Relaxed crystal structures

CuZn2FeO4 (P-3m1), relaxed in r2SCAN:
{"group": "P-3m1", "cell": {"a": 3.136, "c": 10.948}, "sites": [["Fe", "1a", 0, 0, 0], ["Cu", "1b", 0, 0, 0.5], ["Zn", "2d", "1/3", "2/3", 0.2689], ["O", "2d", "1/3", "2/3", 0.0903], ["O", "2c", 0, 0, 0.3316]]}

CuZn2FeO4 (P-3m1), relaxed in HSE06:
{"group": "P-3m1", "cell": {"a": 3.15, "c": 10.967}, "sites": [["Fe", "1a", 0, 0, 0], ["Cu", "1b", 0, 0, 0.5], ["Zn", "2d", "1/3", "2/3", 0.2692], ["O", "2d", "1/3", "2/3", 0.0895], ["O", "2c", 0, 0, 0.3313]]}

Ag4CdFe2TiO8 (C2/m), relaxed in r2SCAN:
{"group": "C2/m", "cell": {"a": 24.94, "b": 3.057, "c": 5.512, "beta": 93.85}, "sites": [["Ti", "2a", 0, 0, 0], ["Cd", "2d", 0, 0.5, 0.5], ["Fe", "4i", 0.2497, 0, 0.7493], ["Ag", "4i", 0.6268, 0, 0.8808], ["Ag", "4i", 0.1272, 0, 0.3646], ["O", "4i", 0.5428, 0, 0.8783], ["O", "4i", 0.0448, 0, 0.2975], ["O", "4i", 0.7105, 0, 0.9038], ["O", "4i", 0.2106, 0, 0.406]]}

Ag4Fe2InAlO8 (C2/m), relaxed in r2SCAN:
{"group": "C2/m", "cell": {"a": 24.878, "b": 3.046, "c": 5.339, "beta": 94.4}, "sites": [["Al", "2a", 0, 0, 0], ["In", "2d", 0, 0.5, 0.5], ["Fe", "4i", 0.2495, 0, 0.7502], ["Ag", "4i", 0.6249, 0, 0.8782], ["Ag", "4i", 0.1262, 0, 0.3663], ["O", "4i", 0.5404, 0, 0.8724], ["O", "4i", 0.0418, 0, 0.3133], ["O", "4i", 0.7091, 0, 0.9024], ["O", "4i", 0.2098, 0, 0.4026]]}

Ag4CdFe2SnO8 (C2/m), relaxed in r2SCAN:
{"group": "C2/m", "cell": {"a": 25.121, "b": 3.137, "c": 5.548, "beta": 95.11}, "sites": [["Sn", "2a", 0, 0, 0], ["Cd", "2d", 0, 0.5, 0.5], ["Fe", "4i", 0.2496, 0, 0.7487], ["Ag", "4i", 0.6288, 0, 0.8808], ["Ag", "4i", 0.1286, 0, 0.3612], ["O", "4i", 0.545, 0, 0.8735], ["O", "4i", 0.0458, 0, 0.3186], ["O", "4i", 0.7117, 0, 0.8995], ["O", "4i", 0.2115, 0, 0.4018]]}

Ag4CdFe2HfO8 (C2/m), relaxed in r2SCAN:
{"group": "C2/m", "cell": {"a": 25.09, "b": 3.162, "c": 5.53, "beta": 93.44}, "sites": [["Hf", "2a", 0, 0, 0], ["Cd", "2d", 0, 0.5, 0.5], ["Fe", "4i", 0.2499, 0, 0.749], ["Ag", "4i", 0.6291, 0, 0.8825], ["Ag", "4i", 0.1287, 0, 0.3736], ["O", "4i", 0.5453, 0, 0.8736], ["O", "4i", 0.0466, 0, 0.3182], ["O", "4i", 0.712, 0, 0.905], ["O", "4i", 0.2116, 0, 0.4076]]}

Na4CdFe2SnO8 (C2/m), relaxed in r2SCAN:
{"group": "C2/m", "cell": {"a": 21.515, "b": 3.12, "c": 5.491, "beta": 94.47}, "sites": [["Sn", "2a", 0, 0, 0], ["Cd", "2d", 0, 0.5, 0.5], ["Fe", "4i", 0.2511, 0, 0.7484], ["Na", "4i", 0.1272, 0, 0.385], ["Na", "4i", 0.6302, 0, 0.8776], ["O", "4i", 0.0571, 0, 0.7193], ["O", "4i", 0.5553, 0, 0.1637], ["O", "4i", 0.2025, 0, 0.074], ["O", "4i", 0.7014, 0, 0.5667]]}

Ag4CdFe2SnO8 (C2/m), relaxed in HSE06:
{"group": "C2/m", "cell": {"a": 25.051, "b": 3.148, "c": 5.579, "beta": 95.06}, "sites": [["Sn", "2a", 0, 0, 0], ["Cd", "2d", 0, 0.5, 0.5], ["Fe", "4i", 0.2497, 0, 0.7488], ["Ag", "4i", 0.6286, 0, 0.8805], ["Ag", "4i", 0.1282, 0, 0.3613], ["O", "4i", 0.5447, 0, 0.8741], ["O", "4i", 0.0453, 0, 0.317], ["O", "4i", 0.7118, 0, 0.9003], ["O", "4i", 0.2116, 0, 0.4023]]}

Ag4CdFe2SnO8 (C2/m), relaxed in r2SCAN:
{"group": "C2/m", "cell": {"a": 10.978, "b": 6.367, "c": 6.498, "beta": 106.23}, "sites": [["Cd", "2a", 0, 0, 0], ["Sn", "2b", 0, 0.5, 0], ["Fe", "4e", 0.25, 0.25, 0], ["Ag", "4i", 0.2548, 0, 0.4902], ["Ag", "4h", 0, 0.2591, 0.5], ["O", "4i", 0.2117, 0, 0.1576], ["O", "4i", 0.6932, 0, 0.1739], ["O", "8j", 0.9356, 0.2691, 0.1672]]}

Ag4CdFe2SnO8 (P1), relaxed in r2SCAN:
{"group": "P1", "cell": {"a": 5.781, "b": 7.289, "c": 5.676, "alpha": 88.14, "beta": 91.06, "gamma": 91.8}, "sites": [["Fe", "1a", 0.07, 0.125, 0], ["Fe", "1a", 0.5684, 0.3683, -0.0099], ["Cd", "1a", 0.9206, 0.866, 0.4938], ["Sn", "1a", 0.4054, 0.6017, 0.4776], ["Ag", "1a", 0.4492, 0.0986, 0.5127], ["Ag", "1a", 0.549, 0.8887, -0.0514], ["Ag", "1a", 0.9046, 0.3104, 0.5245], ["Ag", "1a", 0.0186, 0.6192, -0.0181], ["O", "1a", 0.0825, 0.1032, 0.3233], ["O", "1a", 0.9531, 0.9083, 0.874], ["O", "1a", 0.5432, 0.3957, 0.32], ["O", "1a", 0.464, 0.5812, 0.8222], ["O", "1a", 0.3746, 0.1756, 0.8989], ["O", "1a", 0.5625, 0.8277, 0.3615], ["O", "1a", 0.8762, 0.3259, 0.9247], ["O", "1a", 0.0748, 0.605, 0.4088]]}

Ag4CdFe2SnO8 (P2/c), relaxed in r2SCAN:
{"group": "P2/c", "cell": {"a": 12.685, "b": 6.395, "c": 5.424, "beta": 98.72}, "sites": [["Sn", "2e", 0, 0.1255, 0.25], ["Cd", "2e", 0, 0.619, 0.25], ["Fe", "2f", 0.5, 0.3777, 0.25], ["Fe", "2f", 0.5, 0.878, 0.25], ["Ag", "4g", 0.2566, 0.1202, 0.004], ["Ag", "4g", 0.2588, 0.6357, 0.9937], ["O", "4g", 0.0881, 0.1051, 0.9593], ["O", "4g", 0.0944, 0.6499, 0.9301], ["O", "4g", 0.4228, 0.1269, 0.0559], ["O", "4g", 0.4236, 0.6267, 0.0564]]}

Ag4CdFe2SnO8 (P1), relaxed in r2SCAN:
{"group": "P1", "cell": {"a": 5.467, "b": 6.35, "c": 12.647, "alpha": 97.22, "beta": 94.39, "gamma": 90.01}, "sites": [["Ag", "1a", 0, 0, 0], ["Ag", "1a", 0.0064, 0.5018, 0.0041], ["Ag", "1a", 0.2537, 0.3829, 0.5031], ["Ag", "1a", 0.2696, 0.8728, 0.5065], ["Ag", "1a", 0.4928, 0.753, 0.0008], ["Ag", "1a", 0.5137, 0.2543, 0.0035], ["Ag", "1a", 0.7416, 0.1338, 0.4997], ["Ag", "1a", 0.75, 0.62, 0.4993], ["Cd", "1a", 0.1308, 0.1858, 0.7538], ["Cd", "1a", 0.8763, 0.8102, 0.2512], ["Fe", "1a", 0.1302, 0.6989, 0.7523], ["Fe", "1a", 0.3752, 0.5679, 0.2529], ["Fe", "1a", 0.6317, 0.9418, 0.7517], ["Fe", "1a", 0.8757, 0.3243, 0.2513], ["Sn", "1a", 0.3744, 0.072, 0.2521], ["Sn", "1a", 0.632, 0.4469, 0.7518], ["O", "1a", 0.0373, 0.0688, 0.1673], ["O", "1a", 0.0503, 0.5165, 0.1704], ["O", "1a", 0.2183, 0.3379, 0.336], ["O", "1a", 0.2602, 0.8385, 0.3401], ["O", "1a", 0.2916, 0.4431, 0.6696], ["O", "1a", 0.3037, 0.8924, 0.6719], ["O", "1a", 0.476, 0.7133, 0.835], ["O", "1a", 0.4893, 0.7937, 0.1657], ["O", "1a", 0.5174, 0.2121, 0.8387], ["O", "1a", 0.5304, 0.2977, 0.1692], ["O", "1a", 0.7024, 0.5578, 0.3332], ["O", "1a", 0.7154, 0.1097, 0.3338], ["O", "1a", 0.7471, 0.1682, 0.6652], ["O", "1a", 0.7878, 0.6708, 0.6673], ["O", "1a", 0.9561, 0.9313, 0.8338], ["O", "1a", 0.9691, 0.4863, 0.8366]]}
